Relaxed structures from a DFT study of interstitial H near the interface of Si3N4 on Si(111)

They can include metastable forms and reference structures, such as a clean host or a free molecule. Learned potentials proposed many of the starting structures, and made any amorphous part.

A periodic cell (H26N83Si172, charge +1), relaxed in r2SCAN:
281
Lattice="11.5491 0 0 0 13.3358 0 -0.9832 0.6514 26.3475" pbc="T T T"
Si 1.61 3.399 0.497
Si 7.425 6.519 0.457
Si 11.14 6.696 0.472
Si 3.613 6.936 0.576
Si 11.22 0.32 0.734
Si 5.274 3.611 0.709
Si 1.784 10.195 0.668
Si 5.682 10.219 0.722
Si 3.49 0.198 0.778
Si 9.317 10.246 0.93
Si 9.344 3.396 0.997
Si 7.489 0.194 1.152
Si 1.64 5.699 1.182
Si 11.314 9.01 1.273
Si 7.47 8.865 1.39
Si 5.441 5.772 1.531
Si 3.682 9.11 1.463
Si 1.57 12.408 1.498
Si 3.483 2.394 1.576
Si 7.258 2.488 1.607
Si 9.319 5.675 1.593
Si 5.463 12.417 1.552
Si 11.322 2.421 1.72
Si 9.431 12.429 1.807
Si 1.668 5.701 3.667
Si 11.322 9.024 3.725
Si 7.446 8.991 3.794
Si 3.634 9.064 3.821
Si 3.554 2.399 3.92
Si 7.384 2.43 3.945
Si 9.35 5.722 3.931
Si 5.51 5.757 3.893
Si 1.627 12.405 3.869
Si 5.482 12.42 3.893
Si 11.303 2.39 4.028
Si 9.423 12.399 4.086
Si 1.69 7.914 4.537
Si 3.563 4.63 4.634
Si 9.394 7.958 4.622
Si 3.568 11.281 4.615
Si 7.418 11.257 4.603
Si 1.667 1.266 4.748
Si 5.482 1.297 4.714
Si 9.327 1.314 4.75
Si 7.415 4.635 4.715
Si 11.315 4.638 4.652
Si 5.522 7.964 4.678
Si 11.329 11.219 4.691
Si 1.691 7.915 6.931
Si -0.259 4.615 7.018
Si 3.585 4.607 7.02
Si 9.375 7.947 6.985
Si 5.514 7.961 7.03
Si -0.237 11.274 7.03
Si 3.588 11.282 6.958
Si 7.41 11.283 6.976
Si 1.674 1.276 7.092
Si 5.508 1.293 7.064
Si 9.334 1.29 7.097
Si 7.439 4.623 7.059
Si 1.687 10.148 7.719
Si 9.346 10.179 7.715
Si 1.65 3.515 7.846
Si -0.239 6.833 7.757
Si 3.601 6.814 7.799
Si 7.433 6.848 7.794
Si 5.495 10.191 7.798
Si -0.268 13.517 7.843
Si 3.605 13.474 7.804
Si 5.526 3.517 7.862
Si 9.355 3.505 7.864
Si 7.403 13.493 7.867
Si 1.688 10.179 10.043
Si 9.343 10.177 10.038
Si -0.235 6.818 10.104
Si 7.414 6.831 10.143
Si 3.625 13.464 10.138
Si 1.643 3.517 10.22
Si 5.564 3.51 10.248
Si 9.342 3.48 10.24
Si 3.626 6.783 10.167
Si 5.495 10.191 10.162
Si -0.262 13.551 10.213
Si 7.399 13.486 10.261
Si -0.257 9.078 10.708
Si 3.605 2.36 10.834
Si 3.56 9.022 10.829
Si 7.437 9.064 10.847
Si 9.354 5.739 10.869
Si 1.683 12.394 10.879
Si 9.368 12.364 10.885
Si 1.68 5.752 10.999
Si -0.283 2.443 11.114
Si 5.547 5.723 11.107
Si 5.472 12.364 11.111
Si 7.442 2.351 11.163
Si -0.283 9.073 12.994
Si 3.599 2.35 13.13
Si 3.487 9.04 13.141
Si 9.355 5.804 13.188
Si 7.387 9.081 13.168
Si 9.375 12.343 13.209
Si 1.665 12.452 13.219
Si 1.777 5.789 13.385
Si -0.298 2.572 13.548
Si 7.464 2.311 13.64
Si 5.596 5.727 13.552
Si 5.412 12.33 13.55
Si 9.355 8.045 13.87
Si -0.207 11.244 13.886
Si 1.658 1.366 14.036
Si 1.533 8.043 14.037
Si 5.429 8.073 14.016
Si 7.449 11.244 14.034
Si 3.644 4.478 14.087
Si 3.406 11.13 14.139
Si -0.252 5.033 14.197
Si 9.531 1.074 14.281
Si 5.31 1.221 14.339
Si 7.639 4.657 14.341
H 7.629 11.041 15.507
N 9.677 8.229 15.591
N 3.525 3.888 15.696
N 5.357 8.637 15.662
N 0.137 11.205 15.658
N 1.94 1.462 15.75
H 7.11 2.142 15.793
N -0.539 5.878 15.82
N 1.044 8.421 15.78
N 3.015 10.46 15.796
N 9.852 13.596 15.854
N 8.103 4.809 16.039
H 9.363 9.121 15.964
N 4.768 1.244 16.075
Si 1.349 10.094 16.216
Si 3.33 2.254 16.32
Si -0.429 7.614 16.293
H 6.098 8.27 16.257
H 1.503 0.809 16.399
Si 9.729 5.008 16.641
Si 4.312 9.583 16.627
Si -0.612 12.407 16.641
H -0.283 3.178 16.673
N 7.168 2.245 16.807
N 10.293 3.391 16.86
Si 8.758 13.386 17.193
Si 7.115 3.942 17.261
Si 4.031 4.406 17.277
N 7.044 13.022 17.256
Si 5.939 1.165 17.371
N 5.639 4.616 17.505
H 3.207 7.678 17.53
H 8.162 7.86 17.519
H 3.539 12.453 17.57
H 2.008 5.449 17.664
N 5.223 10.585 17.676
N 9.662 11.912 17.658
N 3.592 8.577 17.83
N 0.616 13.01 17.76
N 3.247 2.89 17.899
N 2.947 5.556 18.034
N 10.816 8.186 18.035
Si 6.623 11.515 18.023
N 1.185 10.294 18.054
N 9.59 5.816 18.161
H 0.205 0.454 18.279
Si 9.659 2.723 18.294
H 2.049 9.757 18.307
N 9.402 1.044 18.437
Si 9.249 7.432 18.387
N 7.852 10.363 18.527
N 3.245 12.177 18.503
N 8.181 3.614 18.643
Si 1.595 12.006 18.746
H 10.058 5.381 18.948
N 5.132 1.443 19.016
Si 0.028 9.29 19.099
Si 9.232 11.229 19.134
H 0.142 3.55 19.176
Si 4.483 11.18 19.192
Si 4.436 8.398 19.321
N -0.586 2.899 19.446
N 6.122 8.125 19.362
H 7.339 1.071 19.534
Si 3.756 2.56 19.456
N 5.911 12.084 19.476
Si 3.081 5.582 19.748
Si 7.34 9.264 19.681
Si 8.7 0.676 19.947
H 1.595 1.872 19.914
N 8.47 7.785 19.987
N 10.348 10.176 20.006
Si 7.792 4.185 20.175
N 3.711 7.135 20.155
Si 5.601 13.601 20.169
N 4.062 4.168 20.272
N 6.603 5.42 20.282
N 4.123 9.839 20.269
N 8.602 12.336 20.314
N 1.184 9.002 20.358
N 2.43 1.969 20.49
N 1.524 6.113 20.537
Si 6.82 7.019 20.47
N 1.518 11.974 20.453
H 9.079 7.878 20.808
N 9.287 4.534 20.933
Si 2.208 7.681 20.851
Si 10.377 3.164 21.022
N 9.173 1.821 21.159
N 6.774 3.245 21.233
Si 5.505 4.419 21.226
N 7.202 9.947 21.216
N 4.383 12.958 21.256
Si 1.369 10.5 21.394
N 6.581 0.659 21.569
Si 2.785 12.53 21.635
Si 7.741 11.562 21.72
N 0.349 3.919 21.793
Si 10.211 10.119 21.804
Si 0.668 5.58 21.916
Si 7.615 1.971 21.979
N 6.527 7.366 22.139
Si 3.773 9.661 22.052
Si 2.068 1.97 22.209
N 2.748 10.951 22.348
N 2.728 8.277 22.383
Si 9.426 5.053 22.524
N -0.838 6.22 22.523
N 0.151 10.453 22.525
Si 6.608 8.984 22.553
N 9.12 11.185 22.608
Si 5.495 13.15 22.575
N 9.611 8.713 22.759
N 2.432 13.689 22.774
N 5.183 5.003 22.866
N 6.533 11.9 23.011
H 2.612 5.497 23.119
N 5.085 9.56 23.072
N 0.593 1.919 23.191
N 3.33 2.708 23.245
N 8.055 5.523 23.319
N 1.692 5.904 23.29
N 9.951 3.619 23.391
Si 6.454 6.124 23.392
Si 0.101 3.526 23.495
N 7.815 1.913 23.672
Si 10.486 7.488 23.657
Si 1.977 7.56 23.791
Si 8.907 9.937 23.805
Si 3.301 1.093 24.036
Si 4.388 3.868 24.003
N 4.965 13.926 24.008
N 0.428 8.225 24.135
N 7.291 9.543 24.087
Si 5.948 10.667 24.083
Si 0.201 9.962 24.192
Si 6.359 1.543 24.566
Si 9.126 2.68 24.588
Si 0.584 1.71 24.902
N 5.606 3.005 24.867
N 10.18 10.186 24.908
Si 8.352 5.717 25.006
H 3.918 7.977 24.977
H 2.05 11.194 24.989
N 9.681 6.89 25.129
N 0.632 3.494 25.163
H 6.287 3.68 25.213
N 6.727 6.464 25.151
N 2.968 7.679 25.179
H 4.949 12.27 25.228
H 3.327 5.555 25.328
N 1.143 10.849 25.276
H 10.138 11.109 25.324
N 2.164 1.003 25.386
N 10.348 1.475 25.35
N 3.864 4.699 25.393
N 5.051 11.265 25.38
N 8.545 4.049 25.592
H 7.669 13.337 25.603
H 8.143 11.288 25.838
N 7.066 0.772 25.864

A periodic cell (H26N83Si172, charge -1), relaxed in r2SCAN:
281
Lattice="11.5491 0 0 0 13.3358 0 -0.9832 0.6514 26.3475" pbc="T T T"
Si 7.433 6.506 0.438
Si 11.144 6.691 0.443
Si 1.615 3.395 0.502
Si 3.613 6.949 0.483
Si 11.219 0.32 0.744
Si 5.272 3.613 0.691
Si 1.765 10.195 0.681
Si 5.664 10.207 0.706
Si 3.49 0.193 0.786
Si 9.297 10.247 0.932
Si 9.34 3.397 1.005
Si 1.653 5.705 1.149
Si 7.488 0.192 1.151
Si 11.296 9.007 1.252
Si 7.457 8.857 1.384
Si 3.668 9.097 1.448
Si 5.43 5.784 1.492
Si 1.569 12.409 1.513
Si 5.465 12.407 1.546
Si 3.49 2.393 1.578
Si 7.253 2.487 1.605
Si 9.327 5.677 1.587
Si 11.321 2.423 1.726
Si 9.427 12.428 1.812
Si 1.678 5.705 3.646
Si 11.322 9.023 3.714
Si 7.447 8.989 3.789
Si 3.636 9.055 3.809
Si 3.563 2.4 3.92
Si 7.387 2.428 3.942
Si 9.357 5.726 3.924
Si 5.511 5.762 3.864
Si 1.633 12.408 3.877
Si 5.488 12.415 3.887
Si 11.307 2.392 4.032
Si 9.427 12.399 4.09
Si 1.69 7.912 4.534
Si 3.57 4.635 4.627
Si 11.324 4.643 4.648
Si 9.398 7.96 4.624
Si 3.574 11.275 4.611
Si 7.422 11.254 4.607
Si 5.488 1.294 4.716
Si 7.417 4.639 4.702
Si 5.524 7.96 4.677
Si 11.334 11.216 4.69
Si 1.674 1.27 4.755
Si 9.331 1.314 4.755
Si 1.698 7.912 6.93
Si -0.248 4.618 7.016
Si 3.594 4.609 7.017
Si 7.446 4.623 7.049
Si 9.383 7.946 6.988
Si 5.519 7.958 7.03
Si -0.226 11.276 7.026
Si 3.597 11.278 6.955
Si 7.417 11.281 6.981
Si 1.685 1.28 7.098
Si 5.518 1.291 7.065
Si 9.342 1.289 7.103
Si 1.695 10.146 7.72
Si 9.361 10.18 7.714
Si -0.231 6.833 7.766
Si 3.607 6.813 7.808
Si 7.44 6.844 7.797
Si 5.501 10.188 7.804
Si -0.257 13.518 7.849
Si 3.615 13.472 7.807
Si 1.661 3.52 7.855
Si 5.535 3.518 7.863
Si 9.364 3.507 7.866
Si 7.411 13.492 7.877
Si 1.699 10.177 10.043
Si 9.368 10.182 10.034
Si -0.222 6.818 10.116
Si 7.425 6.826 10.145
Si 3.638 13.461 10.141
Si 1.655 3.522 10.233
Si 9.355 3.48 10.245
Si 3.635 6.783 10.178
Si 5.504 10.187 10.167
Si -0.247 13.551 10.22
Si 5.576 3.511 10.253
Si 7.409 13.483 10.271
Si -0.241 9.077 10.727
Si 3.618 2.358 10.841
Si 3.565 9.022 10.844
Si 7.462 9.067 10.825
Si 9.365 5.739 10.883
Si 1.699 12.39 10.886
Si 9.383 12.365 10.895
Si 1.692 5.756 11.026
Si -0.27 2.443 11.129
Si 5.558 5.722 11.124
Si 5.481 12.359 11.125
Si 7.454 2.35 11.174
Si -0.26 9.079 13.017
Si 3.614 2.347 13.137
Si 7.425 9.084 13.135
Si 9.366 5.805 13.203
Si 3.481 9.041 13.157
Si 9.397 12.341 13.219
Si 1.679 12.442 13.222
Si 1.788 5.806 13.418
Si -0.286 2.574 13.566
Si 5.605 5.732 13.576
Si 5.41 12.311 13.565
Si 7.481 2.306 13.653
Si 9.379 8.048 13.882
Si -0.187 11.246 13.915
Si 1.672 1.355 14.034
Si 5.462 8.102 13.976
Si 7.463 11.241 14.024
Si 3.651 4.471 14.107
Si 1.537 8.06 14.103
Si -0.242 5.043 14.221
Si 3.394 11.114 14.188
Si 9.549 1.065 14.304
Si 5.327 1.207 14.344
Si 7.65 4.656 14.359
H 7.655 11.03 15.49
N 9.681 8.229 15.598
N 5.472 8.797 15.558
N 1.963 1.423 15.741
N 3.531 3.855 15.702
N 0.164 11.219 15.653
H 7.106 2.123 15.797
N -0.537 5.879 15.83
N 1.038 8.43 15.819
N 3.011 10.434 15.82
N 9.856 13.586 15.861
H 9.35 9.109 15.983
N 4.792 1.223 16.071
N 8.114 4.797 16.052
H 6.261 8.509 16.134
Si 3.346 2.217 16.323
Si -0.428 7.63 16.348
H 1.531 0.758 16.39
Si 1.344 10.098 16.362
Si 4.346 9.561 16.607
H -0.265 3.183 16.683
Si 9.74 5.005 16.656
Si -0.58 12.394 16.679
N 7.184 2.22 16.809
N 10.305 3.382 16.852
Si 8.767 13.366 17.201
Si 7.126 3.913 17.27
Si 4.033 4.365 17.296
N 7.048 13.003 17.282
Si 5.955 1.136 17.385
N 5.646 4.57 17.499
H 3.246 7.609 17.466
H 8.164 7.792 17.544
N 5.222 10.587 17.649
H 3.501 12.435 17.594
H 2.016 5.415 17.719
N 3.794 8.424 17.721
N 9.662 11.907 17.661
N 0.649 13.049 17.754
N 3.265 2.832 17.901
Si 6.608 11.498 18.047
N 2.965 5.484 18.066
N 10.802 8.194 18.059
N 1.015 10.383 18.064
H 0.295 0.538 18.234
N 9.619 5.801 18.179
Si 9.676 2.708 18.289
N 9.406 1.035 18.438
Si 9.272 7.423 18.417
N 7.844 10.354 18.522
N 3.215 12.149 18.525
N 8.199 3.596 18.644
Si 1.551 11.93 18.749
H 10.226 5.417 18.897
N 5.147 1.405 19.018
H 1.863 7.779 18.977
Si 0.07 9.349 19.095
Si 9.221 11.224 19.137
H 0.194 3.497 19.171
Si 4.44 11.111 19.154
Si 4.461 8.284 19.283
N -0.565 2.881 19.433
N 6.162 8.103 19.357
Si 3.768 2.52 19.467
N 5.868 12.034 19.497
H 7.357 1.111 19.563
Si 7.359 9.246 19.681
Si 3.117 5.538 19.787
Si 8.706 0.669 19.949
H 1.657 1.633 19.936
N 8.492 7.773 20.008
N 10.293 10.194 20.018
Si 7.819 4.167 20.178
N 3.823 7.031 20.187
N 4.086 9.754 20.206
Si 5.58 13.556 20.18
N 4.095 4.093 20.286
N 6.631 5.395 20.286
N 8.565 12.335 20.307
N 2.438 1.952 20.503
N 1.56 6.014 20.534
Si 6.832 7 20.465
Si 2.105 7.72 20.491
N 0.983 9.093 20.54
N 1.487 11.999 20.477
H 9.104 7.883 20.824
N 9.309 4.502 20.942
Si 10.406 3.145 21.006
N 9.205 1.799 21.173
N 6.804 3.219 21.232
Si 5.529 4.386 21.216
N 7.179 9.933 21.21
N 4.365 12.982 21.283
Si 1.292 10.539 21.456
N 6.587 0.631 21.578
Si 2.772 12.501 21.635
Si 7.699 11.553 21.71
N 0.346 3.894 21.808
Si 10.201 10.157 21.8
Si 0.7 5.563 21.898
Si 7.633 1.944 21.975
Si 3.714 9.577 21.977
N 6.544 7.341 22.137
Si 2.067 1.947 22.216
N 2.689 8.211 22.232
N 2.744 10.916 22.333
Si 9.453 5.041 22.523
N -0.824 6.215 22.502
Si 6.571 8.963 22.528
N 0.082 10.616 22.607
N 9.064 11.184 22.62
Si 5.481 13.144 22.585
N 9.611 8.724 22.748
N 2.424 13.664 22.793
N 5.208 4.967 22.864
N 5.036 9.517 23.028
N 6.483 11.87 23.011
H 2.602 5.501 23.119
N 0.596 1.91 23.211
N 3.329 2.689 23.256
N 8.068 5.502 23.313
N 1.673 5.877 23.312
N 9.967 3.636 23.441
Si 6.467 6.104 23.375
Si 0.114 3.526 23.508
Si 10.501 7.498 23.617
N 7.82 1.91 23.677
Si 1.98 7.578 23.664
Si 8.867 9.92 23.79
Si 3.298 1.075 24.04
Si 4.394 3.853 23.992
Si 5.885 10.622 24.046
N 4.967 13.919 24.03
N 0.431 8.253 24.095
N 7.247 9.516 24.073
Si 0.154 9.984 24.199
Si 6.362 1.539 24.567
Si 9.128 2.681 24.596
Si 0.587 1.7 24.913
N 5.606 2.998 24.884
H 3.91 8.018 24.892
N 10.123 10.161 24.935
Si 8.367 5.709 24.989
H 1.983 11.233 24.986
N 6.74 6.447 25.146
N 9.692 6.887 25.11
N 2.964 7.705 25.093
N 0.647 3.476 25.185
H 6.294 3.68 25.201
H 4.914 12.235 25.201
H 3.317 5.545 25.298
N 1.097 10.857 25.302
H 10.075 11.099 25.317
N 2.165 0.987 25.401
N 10.347 1.47 25.368
N 3.863 4.695 25.38
N 5.014 11.231 25.365
N 8.537 4.047 25.607
H 7.664 13.328 25.605
H 8.103 11.294 25.849
N 7.076 0.772 25.87

A periodic cell (H26N83Si172, charge -1), relaxed in r2SCAN:
281
Lattice="11.5491 0 0 0 13.3358 0 -0.9832 0.6514 26.3475" pbc="T T T"
Si 7.431 6.511 0.446
Si 11.142 6.69 0.448
Si 1.618 3.397 0.495
Si 3.616 6.925 0.561
Si 1.798 10.186 0.631
Si 11.232 0.317 0.727
Si 5.279 3.605 0.7
Si 5.692 10.22 0.73
Si 3.495 0.195 0.774
Si 9.324 10.244 0.916
Si 9.345 3.393 1.004
Si 7.501 0.192 1.148
Si 1.641 5.697 1.176
Si 11.323 9.009 1.23
Si 7.48 8.859 1.388
Si 3.688 9.102 1.448
Si 5.446 5.767 1.524
Si 1.578 12.396 1.486
Si 3.489 2.391 1.575
Si 7.261 2.483 1.609
Si 9.326 5.675 1.589
Si 5.47 12.419 1.554
Si 11.327 2.417 1.718
Si 9.441 12.424 1.802
Si 1.67 5.697 3.661
Si 11.327 9.02 3.699
Si 7.452 8.986 3.789
Si 3.636 9.058 3.808
Si 3.558 2.395 3.917
Si 7.387 2.425 3.945
Si 9.354 5.721 3.926
Si 5.514 5.752 3.886
Si 1.631 12.397 3.859
Si 5.487 12.419 3.891
Si 11.306 2.386 4.025
Si 9.428 12.395 4.081
Si 1.69 7.912 4.53
Si 3.565 4.627 4.632
Si 9.403 7.957 4.617
Si 3.572 11.275 4.61
Si 7.422 11.253 4.601
Si 1.67 1.259 4.745
Si 5.485 1.295 4.715
Si 7.419 4.632 4.714
Si 11.317 4.634 4.651
Si 5.524 7.96 4.673
Si 11.333 11.21 4.683
Si 9.33 1.308 4.752
Si 1.691 7.912 6.926
Si -0.257 4.611 7.016
Si 3.585 4.604 7.018
Si 9.379 7.944 6.981
Si 5.514 7.958 7.026
Si -0.236 11.27 7.022
Si 3.59 11.277 6.954
Si 7.41 11.28 6.974
Si 1.677 1.272 7.089
Si 5.51 1.29 7.06
Si 9.336 1.285 7.099
Si 7.441 4.62 7.057
Si 1.687 10.145 7.718
Si 9.348 10.175 7.714
Si 1.651 3.512 7.85
Si -0.238 6.828 7.758
Si 3.599 6.812 7.8
Si 7.435 6.846 7.793
Si 5.496 10.187 7.801
Si -0.265 13.512 7.844
Si 3.608 13.471 7.803
Si 5.527 3.514 7.86
Si 9.357 3.501 7.867
Si 7.401 13.49 7.87
Si 1.685 10.176 10.04
Si 9.342 10.174 10.035
Si -0.236 6.815 10.105
Si 7.413 6.83 10.141
Si 3.629 13.46 10.136
Si 1.641 3.516 10.227
Si 5.563 3.505 10.245
Si 9.343 3.475 10.244
Si 3.622 6.784 10.168
Si 5.492 10.188 10.165
Si -0.259 13.546 10.215
Si 7.391 13.482 10.263
Si -0.259 9.074 10.712
Si 3.604 2.356 10.837
Si 3.554 9.023 10.836
Si 9.351 5.736 10.874
Si 7.437 9.063 10.85
Si 1.692 12.391 10.881
Si 9.364 12.363 10.879
Si 1.678 5.752 11.012
Si -0.283 2.437 11.124
Si 5.544 5.716 11.101
Si 5.466 12.358 11.128
Si 7.441 2.347 11.168
Si -0.289 9.081 12.997
Si 3.594 2.347 13.134
Si 3.469 9.042 13.146
Si 9.348 5.806 13.192
Si 7.379 9.076 13.171
Si 9.366 12.345 13.198
Si 1.672 12.444 13.217
Si 1.765 5.807 13.4
Si 5.588 5.72 13.54
Si 7.463 2.305 13.646
Si -0.306 2.565 13.56
Si 5.389 12.313 13.573
Si 9.353 8.049 13.878
Si -0.213 11.259 13.869
Si 1.656 1.357 14.039
Si 5.413 8.063 13.999
Si 7.442 11.245 14.028
Si 3.63 4.479 14.089
Si 1.516 8.064 14.072
Si -0.262 5.033 14.206
Si 3.379 11.106 14.197
Si 9.521 1.061 14.296
Si 5.309 1.214 14.344
Si 7.63 4.656 14.343
H 7.638 11.045 15.495
N 9.664 8.219 15.593
N 5.314 8.571 15.642
N 0.131 11.231 15.598
N 1.945 1.452 15.745
N 3.513 3.887 15.694
H 7.079 2.155 15.789
N -0.554 5.871 15.816
N 1.012 8.428 15.783
N 2.973 10.397 15.801
N 9.821 13.572 15.842
N 8.082 4.819 16.038
H 9.326 9.095 15.982
N 4.782 1.259 16.067
Si 3.334 2.246 16.31
Si -0.437 7.618 16.318
H 5.984 8.118 16.262
Si 1.301 10.111 16.305
H 1.508 0.789 16.399
Si 9.711 5.012 16.641
Si 4.27 9.514 16.642
H -0.312 3.177 16.655
Si -0.595 12.386 16.663
N 7.154 2.254 16.801
N 10.259 3.382 16.823
Si 8.743 13.34 17.185
Si 7.095 3.942 17.264
Si 4.018 4.393 17.284
N 7.024 13.009 17.278
Si 5.95 1.149 17.382
N 5.623 4.625 17.505
H 3.324 7.536 17.576
H 8.206 7.862 17.551
N 5.172 10.598 17.585
N 9.639 11.883 17.636
H 1.98 5.424 17.685
N 0.605 13.078 17.724
N 3.697 8.445 17.843
N 3.264 2.861 17.896
N 10.852 8.161 18.045
N 0.939 10.456 17.975
Si 6.54 11.495 18.044
H 3.471 13.446 18.014
N 2.921 5.511 18.052
H 0.223 0.549 18.213
N 9.589 5.807 18.166
Si 9.634 2.703 18.26
N 9.382 1.029 18.41
Si 9.292 7.436 18.422
N 3.228 12.557 18.415
N 7.804 10.362 18.537
N 8.167 3.607 18.637
Si 1.646 11.987 18.654
H 2.945 10.482 18.813
H 10.114 5.367 18.914
N 5.155 1.447 19.031
Si 0.103 9.368 19.021
Si 4.226 11.215 18.981
H 0.196 3.445 19.111
Si 9.217 11.201 19.116
N 6.166 8.071 19.349
N -0.605 2.898 19.397
Si 4.472 8.367 19.374
N 5.759 12.044 19.446
H 7.349 1.104 19.546
Si 3.771 2.552 19.463
Si 7.321 9.258 19.695
Si 3.072 5.563 19.763
Si 8.696 0.662 19.927
H 1.764 1.456 19.964
N 8.501 7.778 20.015
N 10.342 10.163 19.989
Si 7.786 4.16 20.176
N 3.74 7.074 20.182
Si 5.564 13.549 20.169
N 4.06 4.143 20.285
N 6.615 5.403 20.308
N 1.22 9.017 20.321
N 8.575 12.322 20.287
N 4.274 9.724 20.395
N 1.549 11.976 20.421
N 2.451 1.98 20.501
N 1.517 6.123 20.53
Si 6.858 7.005 20.474
Si 2.236 7.699 20.826
H 9.107 7.889 20.834
N 9.277 4.505 20.938
Si 10.389 3.158 20.97
N 9.194 1.808 21.146
N 6.766 3.211 21.231
Si 5.507 4.4 21.226
N 7.201 9.937 21.237
Si 1.404 10.493 21.345
N 4.375 13.028 21.314
N 6.622 0.599 21.558
Si 2.794 12.495 21.628
Si 7.728 11.564 21.71
N 0.317 3.925 21.771
Si 10.223 10.13 21.764
Si 0.645 5.587 21.883
Si 7.628 1.938 21.958
N 6.543 7.359 22.147
Si 3.813 9.617 22.051
Si 2.09 1.943 22.211
N 2.772 10.919 22.341
N 2.722 8.24 22.397
Si 9.428 5.036 22.52
N 10.689 6.227 22.499
N 0.171 10.443 22.488
Si 6.596 8.979 22.568
N 9.129 11.199 22.586
Si 5.509 13.143 22.587
N 9.619 8.725 22.752
N 2.415 13.659 22.788
N 5.188 4.985 22.87
N 6.522 11.877 23.03
H 2.559 5.446 23.131
N 0.615 1.943 23.19
N 5.075 9.507 23.167
N 3.345 2.689 23.25
N 8.049 5.495 23.318
N 1.643 5.864 23.297
N 9.968 3.647 23.439
Si 6.455 6.117 23.38
Si 0.116 3.55 23.486
Si 10.477 7.493 23.635
N 7.826 1.911 23.662
Si 1.96 7.532 23.773
Si 8.92 9.954 23.779
Si 3.31 1.068 24.03
Si 4.399 3.854 24
N 4.983 13.923 24.029
N 0.418 8.215 24.136
N 7.317 9.544 24.1
Si 0.212 9.96 24.148
Si 5.953 10.645 24.105
Si 6.373 1.545 24.562
Si 9.132 2.681 24.587
Si 0.6 1.722 24.895
N 5.619 3.003 24.88
H 3.887 7.99 24.948
N 10.197 10.213 24.89
Si 8.352 5.702 24.994
H 2.071 11.172 24.951
N 9.678 6.877 25.118
N 0.65 3.494 25.171
H 6.304 3.685 25.204
N 6.73 6.451 25.152
N 2.958 7.638 25.17
N 1.164 10.832 25.247
H 4.988 12.283 25.246
H 3.366 5.57 25.314
H 10.168 11.155 25.262
N 2.173 1 25.388
N 10.361 1.475 25.352
N 3.868 4.691 25.39
N 5.079 11.279 25.408
N 8.532 4.04 25.605
H 7.678 13.339 25.6
H 8.142 11.298 25.833
N 7.093 0.786 25.866
